Relaxed surfaces of CuCOBF4 (R3m)

Miller indices refer to the conventional cell with roughly a = 5.2 Å, c = 15.6 Å. A slab's termination, or an adsorbate's site, needn't be the most stable one. Unless it was free, the lattice is the bulk crystal's, which may come from another functional.

A (0001) slab (3 B, 3 C, 3 Cu, 12 F and 3 O atoms), relaxed in r2SCAN+rVV10+U with the first 8 atoms held:
24
Lattice="5.1688 0 0 -2.5844 4.4763 0 0 0 29.2818" pbc="T T F"
F 2.584 0.171 12.553
F 1.44 2.153 12.553
F 3.729 2.153 12.553
B 2.584 1.492 13.05
Cu 0 2.984 13.812
F 2.584 1.492 14.426
C 0 2.984 15.601
O 0 2.984 16.728
F 0 1.663 7.031
F -1.144 3.645 7.031
F 1.144 3.645 7.031
B 0 2.984 7.518
Cu 0 0 8.251
F 0 2.984 8.904
C 0 0 10.03
O 0 0 11.161
F 1.144 0.66 18.137
F 4.025 0.66 18.137
F 2.584 3.155 18.137
B 0 0 18.624
Cu 2.584 1.492 19.359
F 0 0 20.009
C 2.584 1.492 21.141
O 2.584 1.492 22.272

A (01-18) slab (6 B, 6 C, 6 Cu, 24 F and 6 O atoms), relaxed in r2SCAN+rVV10+U with the first 20 atoms held:
48
Lattice="5.1688 0 0 0 13.136 0 0 0 26.9295" pbc="T T F"
C 0 1.303 11.361
B 0 7.951 11.534
F 0 6.543 11.635
Cu 2.584 9.625 11.603
O 0 1.774 12.385
F 1.44 4.276 12.676
F 3.729 4.276 12.676
F 0 8.525 12.784
C 2.584 10.372 13.23
B 2.584 3.883 13.403
F 2.584 2.475 13.503
Cu 0 5.557 13.472
O 2.584 10.842 14.254
F 1.144 0.209 14.544
F 4.024 0.209 14.544
F 2.584 4.457 14.653
C 0 6.304 15.098
Cu 2.584 1.489 15.34
B 0 12.952 15.272
F 0 11.543 15.372
F 1.153 3.369 7.162
F 4.015 3.369 7.162
F 0 1.527 7.89
B 0 2.913 7.859
Cu 2.584 4.253 8.286
F 1.439 12.402 8.916
F 3.73 12.402 8.916
F 0 3.45 9.132
B 2.584 12.001 9.642
C 2.584 5.321 9.731
F 2.584 10.601 9.747
Cu 0 0.463 9.777
O 2.584 5.953 10.659
F 1.141 8.344 10.799
F 4.028 8.344 10.799
F 2.584 12.59 10.887
O 0 6.679 16.158
F 1.434 9.182 16.194
F 3.734 9.182 16.194
F 0 0.407 16.514
B 2.584 8.742 16.94
C 2.584 2.261 16.957
F 2.584 7.384 17.023
Cu 0 10.311 17.128
O 2.584 2.742 17.978
F 2.584 9.383 18.163
C 0 11.049 18.753
O 0 11.51 19.785

A (01-15) slab (5 B, 5 C, 5 Cu, 20 F and 5 O atoms), relaxed in r2SCAN+rVV10+U with the first 15 atoms held:
40
Lattice="5.1688 0 0 2.5844 9.2589 0 0 0 27.6157" pbc="T T F"
F 5.169 9.209 11.621
C 5.169 1.849 11.684
F 1.44 5.026 12.372
F 3.729 5.026 12.372
O 5.169 2.516 12.593
Cu 5.169 6.441 12.893
B 2.584 4.788 13.164
F 2.584 3.429 13.546
F 2.584 5.603 14.272
C 5.169 7.501 14.336
F 1.144 1.419 15.023
F 4.024 1.419 15.023
O 5.169 8.169 15.244
Cu 2.584 2.834 15.544
B 5.169 1.181 15.815
F 1.155 3.067 7.158
F 4.014 3.067 7.158
B 5.169 2.747 7.928
Cu 2.584 4.123 8.138
F 5.169 1.39 8.209
F 5.169 3.51 9.077
C 2.584 5.463 9.338
F 4.032 8.67 9.694
F 6.306 8.67 9.694
O 2.584 6.294 10.093
Cu 5.169 0.734 10.289
B 5.169 8.413 10.506
F 5.169 7.05 10.841
F 2.584 9.066 16.142
F 5.169 1.969 16.929
C 2.584 3.603 17.18
F 4.011 6.678 17.157
F 6.326 6.678 17.157
B 5.169 6.255 17.908
F 5.169 4.896 17.987
Cu 2.584 7.913 17.974
O 2.584 3.938 18.254
F 5.169 6.905 19.119
C 2.584 8.794 19.532
O 5.169 0.077 20.522
